Relaxed structures from a DFT study of interstitial H in amorphous In-Ga-Zn oxide (In:Ga:Zn = 1:4:1)

They can include metastable forms and reference structures, such as a clean host or a free molecule. Learned potentials proposed many of the starting structures, and made any amorphous part.

A periodic cell (Ga48HIn12O102Zn12, charge +1), relaxed in HSE06:
175
Lattice="12.8583 0 0 0 12.8583 0 0 0 12.8583" pbc="T T T"
O 0.746 7.436 0.049
Ga 6.136 10.149 0.142
Ga 11.87 8.154 0.157
Ga 9.688 2.414 0.251
Ga 6.515 6.72 0.342
In 1.698 12.848 0.263
Ga 3.427 5.144 0.533
O 7.443 11.46 0.605
O 5.991 1.174 0.679
O 8.159 5.844 0.693
O 11.009 6.467 0.686
Zn 11.643 12.386 0.808
O 11.194 1.56 0.851
O 6.72 8.514 0.92
O 4.12 3.434 0.971
O 1.476 2.082 1.184
Ga 5.017 12.444 1.236
Zn 7.042 4.282 1.462
O 5.085 10.606 1.646
Ga 9.001 11.374 1.61
O 3.416 0.405 1.729
O 8.616 2.84 1.705
O 2.01 8.923 1.803
O 0.479 12.186 1.816
O 5.913 5.946 1.932
Ga 3.117 2.277 1.989
In 12.531 2.698 1.965
O 11.794 8.771 2.041
Zn 7.064 1.505 2.337
O 2.993 5.766 2.283
Ga 11.312 5.972 2.409
Zn 3.614 9.696 2.383
O 10.571 11.943 2.494
O 11.067 4.158 2.591
O 8.838 9.716 2.584
Ga 0.606 8.206 2.697
O 0.2 6.393 2.897
In 6.854 8.771 2.962
O 8.236 12.778 3
O 6.474 3.169 3.061
Ga 4.592 6.437 3.061
O 5.63 0.007 3.171
Ga 9.404 3.523 3.196
Ga 10.339 8.86 3.188
O 10.112 7.015 3.417
O 0.969 3.648 3.535
Ga 1.628 5.354 3.509
O 4.675 8.274 3.467
Ga 0.347 12.845 3.459
O 11.928 1.318 3.578
Ga 10.039 0.432 3.657
O 3.698 2.459 3.768
In 3.75 0.067 4.016
Ga 6.955 11.962 4.074
O 3.386 10.716 4.179
Ga 5.209 3.521 4.25
O 1.815 0.588 4.356
O 9.617 2.118 4.397
O 8.59 4.625 4.365
O 0.843 8.738 4.415
O 6.338 10.249 4.407
O 4.724 5.276 4.475
Ga 8.739 6.393 4.501
O 7.273 7.491 4.538
Zn 1.824 2.511 4.843
Zn 1.579 10.442 4.758
O 0.016 11.633 4.855
O 10.673 9.328 5.032
Zn 11.647 2.545 5.105
O 2.184 6.094 5.114
Ga 4.679 9.557 5.061
O 10.05 12.357 5.323
Ga 11.259 10.999 5.444
O 4.546 0.519 5.935
O 11.006 4.111 5.946
O 7.263 12.456 5.852
O 5.442 3.197 6.145
Zn 9.192 3.354 6.058
In 1.12 7.587 6.09
O 9.166 7.031 6.211
In 3.957 6.021 6.281
O 12.049 6.945 6.292
O 4.399 8.165 6.321
O 12.681 1.732 6.467
Ga 10.628 8.046 6.488
O 2.378 2.66 6.638
O 4.539 10.735 6.68
Ga 4.053 2.061 6.786
In 7.267 7.534 6.827
O 1.569 9.93 6.751
Ga 5.666 12.2 6.773
Ga 8.894 12.755 6.753
O 5.906 5.998 7.036
In 0.358 12.765 6.999
Ga 11.715 5.263 7.131
H 0.71 10.138 7.159
O 11.903 11.136 7.219
O 8.207 4.37 7.32
O 9.277 1.551 7.397
Ga 6.409 4.246 7.358
O 0.571 4.877 7.63
Ga 2.962 10.876 7.705
O 2.241 12.516 7.7
O 2.053 7.295 7.875
O 9.081 11.32 7.921
O 6.54 9.172 7.96
In 0.65 2.828 8.084
O 3.602 4.917 8.054
Ga 4.752 8.64 8.118
O 10.572 8.754 8.176
O 10.639 5.933 8.453
Ga 10.678 10.549 8.489
O 6.303 12.384 8.467
O 4.413 1.927 8.58
Ga 1.954 5.512 8.686
O 7.755 6.654 8.83
O 11.535 3.203 8.93
Ga 9.008 5.197 8.903
O 3.365 9.584 8.922
Ga 10.002 2.214 8.959
O 0.473 0.884 9.126
O 5.939 4.095 9.212
In 7.465 10.71 9.182
Ga 4.021 3.587 9.384
Zn 5.936 6.009 9.483
O 4.625 7.372 9.464
Ga 5.26 0.611 9.581
O 2.027 3.595 9.568
Ga 1.94 8.278 9.597
Ga 2.078 0.045 9.727
O 8.883 3.495 9.73
O 3.885 12.282 9.715
In 11.38 7.416 9.848
O 0.177 8.826 9.784
O 1.535 11.184 10.128
O 11.051 10.979 10.2
O 10.588 0.96 10.268
O 2.02 6.473 10.261
O 8.362 9.297 10.411
Ga 8.063 7.524 10.478
Zn 7.267 3.228 10.686
O 7.96 12.057 10.713
Ga 12.407 1.106 10.782
Zn 11.591 3.997 10.774
O 9.346 6.223 10.77
O 6.158 1.466 10.907
O 12.254 5.795 10.857
Ga 12.801 10.637 10.859
In 3.698 10.767 11.127
O 3.933 3.243 11.216
O 2.255 1.064 11.346
O 6.534 6.936 11.323
Ga 4.521 7.77 11.294
O 2.784 8.724 11.348
Ga 9.587 12.686 11.327
O 0.074 2.72 11.443
Ga 1.956 2.985 11.402
O 5.342 9.451 11.46
Zn 9.808 9.966 11.528
O 10.698 8.32 11.633
Ga 0.966 6.065 11.721
O 12.686 12.52 11.883
Ga 6.959 0.113 12.129
O 10.225 3.923 12.239
O 5.298 11.937 12.233
O 8.647 1.114 12.316
Ga 5.226 2.635 12.443
O 6.626 3.783 12.406
O 1.872 4.64 12.491
Ga 9.651 5.654 12.528
O 12.811 9.839 12.521
O 4.405 6.517 12.651
O 10.031 11.479 12.74
Ga 1.689 9.244 12.851
O 2.583 10.96 12.853

A periodic cell (Ga48HIn12O102Zn12, charge +1), relaxed in r2SCAN:
175
Lattice="12.8583 0 0 0 12.8583 0 0 0 12.8583" pbc="T T T"
O 2.653 10.959 0.007
O 10.125 11.452 -0.001
O 0.665 7.486 0.07
Ga 9.687 2.379 0.202
Ga 11.825 8.299 0.222
Ga 6.066 10.065 0.165
Ga 6.424 6.635 0.342
In 1.733 12.854 0.266
O 7.687 10.97 0.527
O 6.066 1.182 0.635
Ga 3.394 5.146 0.594
O 8.118 5.827 0.725
O 10.924 6.611 0.672
O 11.195 1.55 0.847
O 6.633 8.411 0.939
Zn 11.674 12.39 0.865
O 4.147 3.439 0.955
O 1.493 2.128 1.235
Ga 5.067 12.47 1.206
Zn 7.049 4.252 1.472
O 3.459 0.421 1.682
O 8.61 2.81 1.656
O 5.131 10.637 1.683
Ga 9.111 11.326 1.73
O 2.074 8.872 1.771
O 0.522 12.209 1.833
In 12.518 2.732 1.927
O 5.808 5.831 1.915
Ga 3.16 2.282 1.977
O 11.806 8.826 2.077
Zn 7.119 1.486 2.331
O 2.939 5.708 2.357
Ga 11.295 6.013 2.369
Zn 3.636 9.706 2.36
O 11.045 4.191 2.508
O 10.681 11.93 2.622
Ga 0.639 8.19 2.658
O 8.892 9.677 2.699
O 0.193 6.379 2.844
O 8.261 12.694 2.92
O 6.475 3.138 3.038
In 6.89 8.75 2.964
O 5.675 0.031 3.146
Ga 4.557 6.421 3.087
Ga 9.397 3.523 3.15
Ga 10.411 8.861 3.305
Ga 0.329 0.012 3.479
O 10.17 7.017 3.479
O 4.676 8.261 3.465
O 11.94 1.389 3.593
Ga 1.565 5.38 3.624
Ga 10.092 0.467 3.7
O 0.821 3.678 3.735
O 3.7 2.468 3.758
In 3.768 0.028 3.978
O 3.405 10.718 4.123
Ga 6.977 11.939 4.061
Ga 5.225 3.519 4.234
O 1.839 0.585 4.346
O 9.513 2.107 4.339
O 8.591 4.628 4.31
O 0.754 8.794 4.34
O 6.352 10.229 4.407
O 4.699 5.257 4.506
Ga 8.786 6.375 4.537
O 7.276 7.437 4.532
Zn 1.573 10.466 4.728
Zn 1.9 2.491 4.838
O 12.853 11.684 4.891
Zn 12.003 2.773 5.017
Ga 4.668 9.546 5.047
O 10.666 9.344 5.136
O 2.137 6.229 5.163
O 10.005 12.359 5.326
Ga 11.248 11.03 5.506
O 7.262 12.457 5.841
O 4.539 0.477 5.911
O 11.059 4.139 5.911
Zn 9.309 3.207 6.013
O 5.472 3.128 6.103
In 1.134 7.848 6.157
In 3.91 6.02 6.303
O 9.16 7.03 6.259
O 4.471 8.132 6.324
O 12.732 1.71 6.445
O 12.084 7.034 6.37
O 2.435 2.733 6.627
Ga 10.612 8.07 6.587
O 1.626 9.918 6.591
O 4.565 10.689 6.666
Ga 4.066 2.019 6.76
In 7.199 7.536 6.757
Ga 5.665 12.164 6.759
Ga 8.889 12.745 6.77
O 5.902 5.935 7.039
In 0.418 12.695 6.967
Ga 11.767 5.316 7.1
O 8.239 4.311 7.161
Ga 6.441 4.175 7.284
O 11.782 11.265 7.28
O 9.277 1.549 7.411
O 0.593 4.87 7.628
Ga 2.869 10.788 7.566
O 2.311 12.508 7.729
O 2.027 7.331 7.948
O 6.539 9.145 7.963
O 9.055 11.319 7.951
In 0.667 2.811 8.064
O 3.608 4.968 8.116
Ga 4.723 8.693 8.118
O 10.489 8.78 8.284
O 10.639 5.914 8.435
O 6.307 12.371 8.462
O 4.393 1.914 8.56
Ga 10.67 10.591 8.571
Ga 8.995 5.152 8.683
Ga 1.93 5.533 8.72
O 7.752 6.572 8.816
O 11.554 3.208 8.932
O 3.352 9.648 8.936
Ga 10.026 2.212 8.966
O 0.508 0.898 9.138
O 5.964 4.042 9.148
In 7.448 10.674 9.159
Zn 5.843 5.975 9.3
Ga 4.011 3.576 9.366
O 4.606 7.385 9.434
Ga 5.286 0.636 9.553
O 2.025 3.596 9.579
Ga 1.839 8.289 9.626
Ga 2.118 0.064 9.712
O 8.902 3.552 9.677
In 11.259 7.419 9.897
O 0.073 8.832 9.906
O 3.916 12.368 9.86
O 1.549 11.213 10.178
O 10.628 0.987 10.279
O 1.97 6.468 10.312
O 11.011 11.041 10.303
Ga 7.961 7.44 10.468
O 8.198 9.225 10.454
Zn 7.274 3.322 10.63
Ga 12.452 1.172 10.782
O 6.25 1.486 10.839
Zn 11.556 4.028 10.75
O 8.084 11.916 10.772
O 12.18 5.835 10.925
O 9.451 6.446 10.871
Ga 12.805 10.779 10.933
In 3.672 10.717 11.06
O 3.958 3.242 11.201
O 6.452 6.823 11.313
Ga 4.481 7.709 11.271
O 2.738 8.705 11.331
H 10.86 9.576 11.336
Ga 9.794 12.535 11.304
O 2.218 1.108 11.369
Ga 1.952 3.022 11.419
O 0.055 2.789 11.486
O 5.29 9.395 11.473
O 10.565 8.728 11.733
Ga 0.912 6.087 11.773
O 12.68 12.571 11.898
Ga 7.039 0.171 12.014
Zn 8.817 10.102 12.025
O 10.185 3.937 12.222
O 8.74 0.992 12.292
O 5.497 11.891 12.263
Ga 5.256 2.66 12.428
O 6.663 3.796 12.377
O 1.843 4.654 12.531
Ga 9.614 5.665 12.557
O 12.835 9.92 12.574
O 4.331 6.529 12.685
Ga 1.703 9.254 12.848

A periodic cell (Ga48HIn12O102Zn12, charge +1), relaxed in HSE06:
175
Lattice="12.8583 0 0 0 12.8583 0 0 0 12.8583" pbc="T T T"
O 10.119 11.488 0.003
O 0.659 7.483 0.067
Ga 9.682 2.396 0.203
Ga 11.825 8.294 0.227
Ga 6.065 10.066 0.181
In 1.728 0 0.271
Ga 6.412 6.645 0.345
O 7.719 10.879 0.545
O 6.053 1.203 0.621
Ga 3.388 5.154 0.6
O 8.105 5.84 0.717
O 10.915 6.614 0.688
O 11.19 1.581 0.853
O 4.124 3.44 0.942
Zn 11.659 12.427 0.873
O 6.583 8.404 0.982
Ga 5.065 12.483 1.187
O 1.48 2.136 1.265
Zn 7.046 4.255 1.458
O 3.459 0.428 1.665
O 8.612 2.824 1.657
O 5.104 10.66 1.666
Ga 9.113 11.314 1.738
O 2.078 8.878 1.753
O 0.512 12.237 1.829
O 5.776 5.811 1.891
Ga 3.156 2.28 1.975
In 12.515 2.726 1.952
O 11.818 8.815 2.084
Zn 7.11 1.494 2.322
O 2.936 5.709 2.366
Ga 11.305 6.013 2.377
Zn 3.648 9.687 2.372
O 11.055 4.191 2.513
Ga 0.655 8.182 2.645
O 10.671 11.943 2.625
O 8.91 9.671 2.728
O 0.204 6.375 2.841
O 8.251 12.683 2.918
O 6.483 3.146 3.042
In 6.913 8.751 2.98
O 5.669 0.034 3.141
Ga 9.405 3.523 3.149
Ga 4.559 6.419 3.084
Ga 10.43 8.856 3.317
Ga 0.333 0.018 3.484
O 10.187 7.016 3.493
O 4.682 8.251 3.476
O 11.942 1.389 3.604
Ga 1.565 5.378 3.636
Ga 10.086 0.465 3.707
O 3.708 2.48 3.745
O 0.82 3.682 3.765
In 3.775 0.009 3.971
O 3.405 10.713 4.126
Ga 6.969 11.943 4.057
Ga 5.227 3.524 4.227
O 1.861 0.588 4.307
O 9.506 2.103 4.328
O 8.616 4.64 4.305
O 0.797 8.764 4.331
O 6.343 10.233 4.389
O 4.704 5.262 4.504
Ga 8.799 6.381 4.544
O 7.293 7.444 4.54
Zn 1.568 10.453 4.736
Zn 1.928 2.481 4.835
O 0.008 11.693 4.898
Zn 12.033 2.782 5.03
Ga 4.667 9.539 5.045
O 10.704 9.35 5.141
O 2.143 6.213 5.18
O 10.005 12.354 5.329
Ga 11.263 11.042 5.511
O 7.26 12.44 5.844
O 4.546 0.469 5.901
O 11.065 4.128 5.933
Zn 9.313 3.203 6.009
O 5.473 3.134 6.095
In 1.141 7.833 6.154
In 3.925 6.025 6.296
O 9.164 7.054 6.26
O 4.457 8.132 6.329
O 12.09 7.033 6.381
O 12.758 1.705 6.454
O 2.446 2.714 6.63
Ga 10.626 8.077 6.589
O 1.624 9.892 6.591
Ga 4.079 2.014 6.748
O 4.558 10.684 6.653
In 7.211 7.537 6.765
Ga 5.661 12.15 6.753
Ga 8.89 12.737 6.769
O 5.911 5.947 7.032
In 0.411 12.703 7.006
Ga 11.768 5.317 7.107
O 8.23 4.305 7.154
Ga 6.434 4.183 7.277
O 11.78 11.283 7.285
O 9.279 1.535 7.416
O 0.587 4.864 7.643
Ga 2.862 10.768 7.558
O 2.299 12.48 7.741
O 2.016 7.333 7.952
O 6.542 9.14 7.953
O 9.059 11.319 7.956
In 0.67 2.814 8.066
O 3.612 4.97 8.101
Ga 4.725 8.689 8.117
O 10.5 8.785 8.28
O 10.635 5.908 8.439
O 4.415 1.909 8.543
O 6.277 12.334 8.466
Ga 10.677 10.59 8.575
Ga 8.991 5.142 8.664
Ga 1.94 5.534 8.707
O 7.755 6.56 8.825
O 11.558 3.193 8.937
O 3.367 9.655 8.933
Ga 10.028 2.207 8.966
O 0.513 0.9 9.137
O 5.954 4.05 9.133
In 7.459 10.675 9.156
Ga 4.01 3.564 9.349
Zn 5.847 5.981 9.302
O 4.612 7.39 9.439
Ga 5.277 0.625 9.545
O 2.038 3.588 9.563
Ga 1.811 8.268 9.631
Ga 2.106 0.052 9.727
O 8.898 3.549 9.66
In 11.256 7.41 9.899
O 0.052 8.797 9.904
O 3.901 12.385 9.905
O 1.525 11.203 10.165
O 10.629 0.988 10.284
O 1.955 6.453 10.304
O 11.013 11.039 10.304
O 8.18 9.229 10.446
Ga 7.958 7.444 10.468
Zn 7.26 3.31 10.607
Ga 12.455 1.182 10.778
O 6.256 1.482 10.808
Zn 11.551 4.034 10.754
O 8.089 11.921 10.772
O 12.169 5.84 10.938
O 9.457 6.481 10.888
In 3.652 10.698 11.04
Ga 12.792 10.813 10.957
O 3.958 3.214 11.182
O 6.452 6.844 11.321
Ga 4.473 7.714 11.272
O 2.72 8.698 11.318
H 10.883 9.575 11.344
Ga 9.784 12.55 11.311
O 2.185 1.11 11.378
Ga 1.954 3.026 11.404
O 0.06 2.798 11.468
O 5.256 9.402 11.505
Ga 0.907 6.084 11.771
O 10.563 8.747 11.753
O 12.676 12.584 11.897
Ga 7.039 0.2 11.987
Zn 8.844 10.092 12.018
O 10.163 3.95 12.216
O 8.732 1.013 12.286
O 5.551 11.896 12.276
Ga 5.245 2.678 12.43
O 6.657 3.796 12.359
O 1.852 4.659 12.517
Ga 9.608 5.679 12.562
O 12.831 9.911 12.567
O 4.32 6.525 12.671
Ga 1.697 9.259 12.837
O 2.631 10.972 12.826

A periodic cell (Ga48HIn12O102Zn12, charge -1), relaxed in r2SCAN:
175
Lattice="12.8583 0 0 0 12.8583 0 0 0 12.8583" pbc="T T T"
O 0.745 7.406 0.043
Ga 1.71 9.175 0.016
Ga 6.174 10.173 0.114
Ga 11.867 8.147 0.152
O 2.658 10.883 0.151
Ga 9.707 2.434 0.284
In 1.716 12.806 0.284
Ga 6.505 6.737 0.361
Ga 3.425 5.166 0.535
O 7.47 11.491 0.612
O 6.028 1.218 0.697
O 8.159 5.86 0.716
O 11.01 6.451 0.67
O 11.199 1.571 0.906
O 6.723 8.531 0.909
Zn 11.659 12.388 0.858
O 4.138 3.46 0.975
O 1.473 2.097 1.201
Ga 5.073 12.46 1.274
Zn 7.035 4.308 1.487
Ga 9.002 11.389 1.645
O 3.444 0.434 1.691
O 8.613 2.865 1.725
O 5.181 10.593 1.684
O 5.88 5.959 1.947
O 1.969 8.878 1.858
O 0.499 12.17 1.875
Ga 3.122 2.3 1.978
In 12.538 2.725 2.012
O 11.696 8.788 1.998
O 2.979 5.765 2.286
Zn 3.555 9.825 2.266
Zn 7.074 1.53 2.378
Ga 11.277 5.992 2.412
O 10.585 11.949 2.523
O 11.049 4.178 2.605
O 8.781 9.754 2.617
Ga 0.496 8.253 2.711
O 0.166 6.419 2.897
In 6.704 8.891 2.966
O 8.227 12.789 3.017
O 6.475 3.206 3.075
Ga 4.56 6.474 3.086
O 5.658 0.074 3.16
Ga 9.395 3.549 3.228
Ga 10.282 8.889 3.217
O 10.089 7.033 3.43
Ga 1.614 5.411 3.522
O 4.557 8.311 3.478
Ga 0.345 12.854 3.515
O 11.911 1.326 3.616
O 0.952 3.701 3.573
Ga 10.018 0.448 3.674
O 3.699 2.49 3.762
In 3.742 0.12 3.991
O 3.357 10.887 3.963
Ga 6.925 11.97 4.114
O 1.805 0.682 4.34
Ga 5.203 3.548 4.268
O 9.592 2.135 4.421
O 8.581 4.651 4.396
O 7.201 7.496 4.449
O 0.429 8.884 4.398
O 4.695 5.296 4.503
Ga 8.684 6.431 4.492
O 6.216 10.298 4.465
Zn 1.578 10.409 4.571
Zn 1.829 2.569 4.859
O 0.038 11.637 4.917
O 2.191 6.22 5.087
O 10.547 9.362 5.068
Ga 4.415 9.553 5.118
Zn 11.695 2.481 5.189
O 9.987 12.348 5.296
Ga 11.238 11.012 5.449
O 4.55 0.471 5.923
O 11.048 4.088 5.935
O 2.598 9.368 5.917
O 7.242 12.471 5.887
In 1.128 7.758 6.037
O 5.458 3.113 6.13
Zn 9.239 3.307 6.075
O 9.062 7.088 6.212
In 3.953 6.087 6.328
O 12.047 6.99 6.312
O 4.864 8.081 6.377
O 12.72 1.614 6.512
Ga 10.571 8.047 6.503
O 2.412 2.713 6.642
In 7.077 7.609 6.705
Ga 4.042 1.99 6.79
O 4.557 10.669 6.782
Ga 5.637 12.141 6.818
Ga 8.887 12.728 6.778
O 5.941 5.856 7.03
Ga 11.741 5.285 7.101
In 0.429 12.609 7.077
O 11.656 11.319 7.229
Ga 6.45 4.122 7.342
O 8.245 4.3 7.328
O 9.294 1.534 7.414
H 0.994 10.423 7.407
Ga 2.631 10.63 7.423
O 0.574 4.829 7.608
O 2.387 12.492 7.71
O 2.028 7.275 7.848
O 9.015 11.327 7.987
In 0.653 2.769 8.09
O 3.617 4.963 8.109
Ga 4.788 8.873 8.117
O 6.611 9.237 8.071
O 10.562 8.755 8.205
O 10.627 5.925 8.419
Ga 10.621 10.562 8.522
O 6.322 12.443 8.488
O 4.405 1.928 8.589
Ga 1.923 5.508 8.671
O 7.725 6.663 8.794
O 11.543 3.183 8.931
Ga 8.985 5.21 8.885
O 3.249 9.608 8.864
Ga 10.008 2.196 8.984
O 0.513 0.822 9.159
O 5.955 4.076 9.212
Zn 5.835 6.038 9.196
In 7.433 10.741 9.275
Ga 4.019 3.591 9.39
O 4.642 7.479 9.409
Ga 5.291 0.648 9.611
O 2.022 3.576 9.574
Ga 1.983 8.271 9.58
Ga 2.16 0.003 9.689
O 8.905 3.506 9.756
In 11.365 7.416 9.825
O 0.207 8.807 9.842
O 3.947 12.338 9.872
O 11.063 10.96 10.238
O 10.622 0.953 10.298
O 2.039 6.46 10.255
O 1.589 11.208 10.315
Ga 8 7.521 10.442
O 8.349 9.296 10.495
Zn 7.27 3.311 10.695
Ga 12.463 1.075 10.816
Zn 11.577 3.979 10.764
O 12.252 5.777 10.822
O 9.319 6.232 10.755
O 7.985 12.098 10.757
O 6.2 1.515 10.932
Ga 12.818 10.566 10.865
O 3.94 3.245 11.223
In 3.677 10.761 11.171
O 6.497 6.948 11.341
Ga 4.604 7.765 11.263
O 2.226 1.06 11.371
Ga 1.956 2.969 11.419
O 2.822 8.709 11.363
O 5.383 9.491 11.414
Ga 9.635 12.678 11.371
O 0.063 2.724 11.456
O 10.71 8.312 11.623
Zn 9.804 9.952 11.578
Ga 0.965 6.048 11.698
O 12.672 12.518 11.964
Ga 6.989 0.155 12.161
O 10.229 3.934 12.246
O 5.325 11.953 12.282
O 8.692 1.111 12.366
Ga 5.246 2.654 12.449
O 6.633 3.83 12.425
O 1.868 4.632 12.496
Ga 9.632 5.665 12.515
O 12.84 9.825 12.558
O 4.38 6.553 12.664
O 10.056 11.457 12.78

A periodic cell (Ga48HIn12O102Zn12, charge -1), relaxed in HSE06:
175
Lattice="12.8583 0 0 0 12.8583 0 0 0 12.8583" pbc="T T T"
O 0.744 7.405 0.036
Ga 1.708 9.186 0.008
Ga 11.87 8.14 0.143
Ga 6.16 10.182 0.136
O 2.633 10.902 0.123
Ga 9.702 2.444 0.289
In 1.698 12.813 0.285
Ga 6.515 6.759 0.374
Ga 3.423 5.167 0.533
O 7.467 11.489 0.616
O 6.016 1.217 0.693
O 8.155 5.867 0.711
O 10.998 6.459 0.672
O 11.195 1.599 0.921
O 6.712 8.546 0.946
Zn 11.648 12.416 0.853
O 4.12 3.454 0.962
O 1.459 2.1 1.225
Ga 5.055 12.469 1.267
Zn 7.03 4.312 1.476
Ga 8.998 11.384 1.64
O 3.435 0.438 1.689
O 8.615 2.879 1.731
O 5.153 10.613 1.679
O 1.975 8.883 1.841
O 5.876 5.966 1.939
O 0.487 12.189 1.872
Ga 3.115 2.297 1.978
In 12.537 2.721 2.042
O 11.707 8.777 1.995
O 2.984 5.763 2.288
Zn 3.566 9.8 2.302
Zn 7.061 1.536 2.375
Ga 11.286 5.997 2.408
O 10.563 11.971 2.508
O 11.059 4.187 2.603
O 8.797 9.751 2.617
Ga 0.51 8.248 2.697
O 0.177 6.418 2.885
In 6.722 8.887 2.99
O 8.214 12.793 3.027
O 6.478 3.214 3.081
Ga 4.563 6.471 3.083
O 5.645 0.076 3.163
Ga 9.411 3.553 3.225
Ga 10.297 8.887 3.213
O 10.1 7.036 3.432
Ga 0.345 -0.001 3.515
Ga 1.618 5.41 3.522
O 4.567 8.305 3.49
O 11.911 1.321 3.628
O 0.96 3.707 3.582
Ga 10.003 0.449 3.674
O 3.704 2.495 3.754
In 3.741 0.108 3.99
O 3.356 10.88 3.984
Ga 6.914 11.979 4.115
O 1.817 0.68 4.317
Ga 5.2 3.548 4.265
O 9.601 2.139 4.417
O 8.609 4.662 4.394
O 0.462 8.855 4.389
O 4.699 5.298 4.501
Ga 8.699 6.439 4.498
O 7.216 7.499 4.459
O 6.217 10.302 4.451
Zn 1.572 10.401 4.599
Zn 1.847 2.561 4.854
O 0.04 11.635 4.909
O 2.2 6.209 5.091
O 10.578 9.366 5.06
Ga 4.412 9.552 5.13
Zn 11.675 2.444 5.226
O 9.983 12.347 5.293
Ga 11.243 11.024 5.447
O 4.55 0.467 5.921
O 2.599 9.361 5.933
O 7.239 12.462 5.893
O 11.056 4.075 5.957
In 1.139 7.743 6.031
O 5.457 3.119 6.128
Zn 9.233 3.344 6.063
O 9.064 7.114 6.211
In 3.965 6.085 6.32
O 12.057 6.987 6.317
O 4.864 8.076 6.382
O 12.739 1.594 6.528
Ga 10.587 8.051 6.496
O 2.416 2.7 6.643
In 7.08 7.609 6.711
Ga 4.048 1.988 6.786
O 4.56 10.666 6.777
Ga 5.634 12.138 6.818
Ga 8.886 12.728 6.776
O 5.946 5.863 7.028
Ga 11.744 5.285 7.109
In 0.429 12.601 7.111
O 11.654 11.329 7.223
Ga 6.441 4.127 7.343
O 8.233 4.299 7.335
O 9.296 1.524 7.421
H 0.986 10.441 7.376
Ga 2.637 10.628 7.429
O 0.569 4.82 7.626
O 2.382 12.479 7.726
O 2.021 7.272 7.844
O 9.019 11.325 7.982
In 0.653 2.766 8.093
O 3.621 4.965 8.096
Ga 4.789 8.863 8.119
O 6.609 9.233 8.069
O 10.584 8.757 8.194
O 10.628 5.924 8.426
Ga 10.627 10.559 8.511
O 6.301 12.415 8.496
O 4.428 1.924 8.579
Ga 1.931 5.509 8.659
O 7.721 6.655 8.804
O 11.546 3.168 8.938
Ga 8.983 5.211 8.888
O 3.25 9.597 8.855
Ga 10.007 2.195 8.984
O 0.515 0.823 9.163
O 5.944 4.08 9.204
Zn 5.831 6.041 9.188
In 7.447 10.741 9.265
Ga 4.018 3.58 9.38
O 4.649 7.485 9.424
Ga 5.285 0.637 9.614
O 2.034 3.568 9.559
Ga 1.985 8.265 9.574
O 8.9 3.504 9.746
Ga 2.149 12.854 9.707
In 11.37 7.413 9.824
O 0.21 8.79 9.831
O 3.935 12.343 9.898
O 2.035 6.457 10.242
O 11.08 10.947 10.22
O 10.615 0.951 10.304
O 1.577 11.199 10.302
Ga 7.996 7.522 10.445
O 8.349 9.296 10.477
Zn 7.259 3.295 10.683
Ga 12.458 1.078 10.815
Zn 11.582 3.985 10.769
O 12.254 5.785 10.824
O 9.312 6.238 10.759
Ga 12.821 10.533 10.844
O 7.982 12.095 10.757
O 6.199 1.503 10.928
O 3.941 3.222 11.209
In 3.673 10.763 11.18
Ga 4.601 7.769 11.275
O 2.213 1.06 11.379
O 0.071 2.727 11.437
Ga 1.958 2.968 11.403
O 6.501 6.978 11.363
O 2.815 8.713 11.358
Ga 9.618 12.693 11.381
O 5.36 9.494 11.451
O 10.72 8.313 11.612
Zn 9.814 9.956 11.553
Ga 0.971 6.052 11.69
O 12.67 12.535 11.969
Ga 6.982 0.151 12.162
O 10.214 3.939 12.241
O 5.328 11.956 12.285
O 8.684 1.12 12.373
Ga 5.24 2.654 12.447
O 6.628 3.818 12.419
O 1.88 4.636 12.475
Ga 9.627 5.668 12.514
O 12.838 9.815 12.541
O 4.372 6.55 12.66
O 10.046 11.462 12.767
